Relaxed crystal structures

TiV2Mo (Immm), relaxed in r2SCAN:
{"group": "Immm", "cell": {"a": 3.092, "b": 4.393, "c": 8.703}, "sites": [["Ti", "2a", 0, 0, 0], ["V", "4j", 0.5, 0, 0.264], ["Mo", "2c", 0.5, 0.5, 0]]}

VAs (Cmcm), relaxed in r2SCAN:
{"group": "Cmcm", "cell": {"a": 3.453, "b": 6.127, "c": 6.186}, "sites": [["V", "4a", 0, 0, 0], ["As", "4c", 0, 0.3328, 0.25]]}

VAs (P63/mmc), no spin, relaxed in r2SCAN:
{"group": "P6_3/mmc", "cell": {"a": 3.29, "c": 6.442}, "sites": [["V", "2a", 0, 0, 0], ["As", "2c", "1/3", "2/3", 0.25]]}

Ta4V9 (R-3m), relaxed in r2SCAN:
{"group": "R-3m", "cell": {"a": 4.956, "c": 27.404}, "sites": [["Ta", "6c", 0, 0, 0.1673], ["Ta", "6c", 0, 0, 0.3522], ["V", "3a", 0, 0, 0], ["V", "6c", 0, 0, 0.4567], ["V", "18h", 0.1657, 0.8343, 0.7424]]}
